Relaxed structures from a DFT study of the aqueous oxidation of the Si-Si bond of SiH2(OH)-SiF3 (a cluster model of silicon) by HO2⁻; 3 further explicit waters, multistep oxidation

They can include metastable forms and fragments. Learned potentials proposed many of the starting structures.

The reactants' complex (3 F, 10 H, 6 O and 2 Si atoms, charge -1, singlet), relaxed in B3LYP-D4 in a continuum of water:
21
pbc="F F F"
O 0.022 1.099 0.329
Si -1.314 0.876 -0.534
Si -1.046 -0.49 -2.438
F -2.394 -0.238 -3.324
F -1.1 -2.099 -2.314
F 0.088 -0.136 -3.53
O 2.008 -0.152 -0.736
O 1.174 -1.214 -1.244
O 0.78 3.497 1.232
O 0.275 -0.403 2.496
O 0.672 -2.607 0.969
H 1.444 -3.085 1.307
H -1.885 2.132 -1.103
H -2.413 0.194 0.212
H 1.012 -1.785 -0.435
H 0.485 2.603 0.901
H 0.781 3.412 2.196
H 0.145 0.209 1.711
H -0.566 -0.384 2.978
H 1.31 0.434 -0.285
H 0.521 -1.864 1.612

The products' complex (3 F, 10 H, 6 O and 2 Si atoms, charge -1, singlet), relaxed in B3LYP-D4 in a continuum of water:
21
pbc="F F F"
O -1.869 -0.032 1.594
Si -0.65 -0.98 2.151
Si 1.799 0.294 0.725
F 1.85 1.062 2.252
F 1.831 -0.418 -0.839
F 3.377 -0.118 0.901
O -2.185 -0.149 -1.059
O 0.69 -0.822 1.229
O -0.694 2.058 -1.778
O -0.236 -2.05 -1.61
O 1.374 1.742 -0.006
H 1.292 2.476 0.621
H -1.012 -2.416 2.089
H -0.415 -0.567 3.552
H -0.106 -2.215 -2.556
H -1.569 -0.879 -1.305
H -1.709 0.663 -1.359
H 0.537 -1.509 -1.339
H -2.05 -0.072 0.61
H 0.092 1.94 -1.191
H -0.347 1.993 -2.681

An intermediate (3 F, 10 H, 6 O and 2 Si atoms, charge -1, singlet), relaxed in B3LYP-D4 in a continuum of water:
21
pbc="F F F"
O 1.865 -0.937 -0.508
Si 1.484 0.32 -1.55
Si -0.335 1.702 -0.952
F -1.899 1.31 -1.272
F -0.149 2.383 -2.522
F -0.312 3.211 -0.291
O -1.434 1.234 1.528
O -0.332 0.913 0.624
O 1.774 -0.008 2.043
O -0.376 -2.565 -0.001
O -2.457 -1.261 1.263
H -1.722 -1.716 0.782
H 1.162 -0.358 -2.833
H 2.697 1.156 -1.786
H 2.39 0.7 2.282
H 0.982 0.449 1.665
H -0.645 -2.937 -0.854
H 0.418 -2.018 -0.203
H 2.007 -0.675 0.438
H -1.916 0.364 1.505
H -3.202 -1.267 0.643

An intermediate (3 F, 10 H, 6 O and 2 Si atoms, charge -1, singlet), relaxed in B3LYP-D4 in a continuum of water:
21
pbc="F F F"
O 1.63 -1.473 0.58
Si 2.143 0.022 0.219
Si 0.914 0.93 -1.574
F 1.214 0.596 -3.158
F 1.898 2.328 -1.657
F -0.425 1.899 -1.389
O 0.295 -1.74 -1.635
O -0.345 -0.442 -1.531
O -2.091 1.945 0.909
O -1.912 -0.622 0.433
O -0.381 -1.685 2.126
H -2.966 2.342 0.779
H 1.982 0.982 1.362
H 3.602 0.078 -0.122
H -1.285 -0.557 -0.403
H -2.07 0.339 0.705
H -1.573 2.2 0.122
H -1.338 -1.08 1.181
H -0.568 -2.627 2.259
H 0.802 -1.796 -0.753
H 0.473 -1.64 1.545
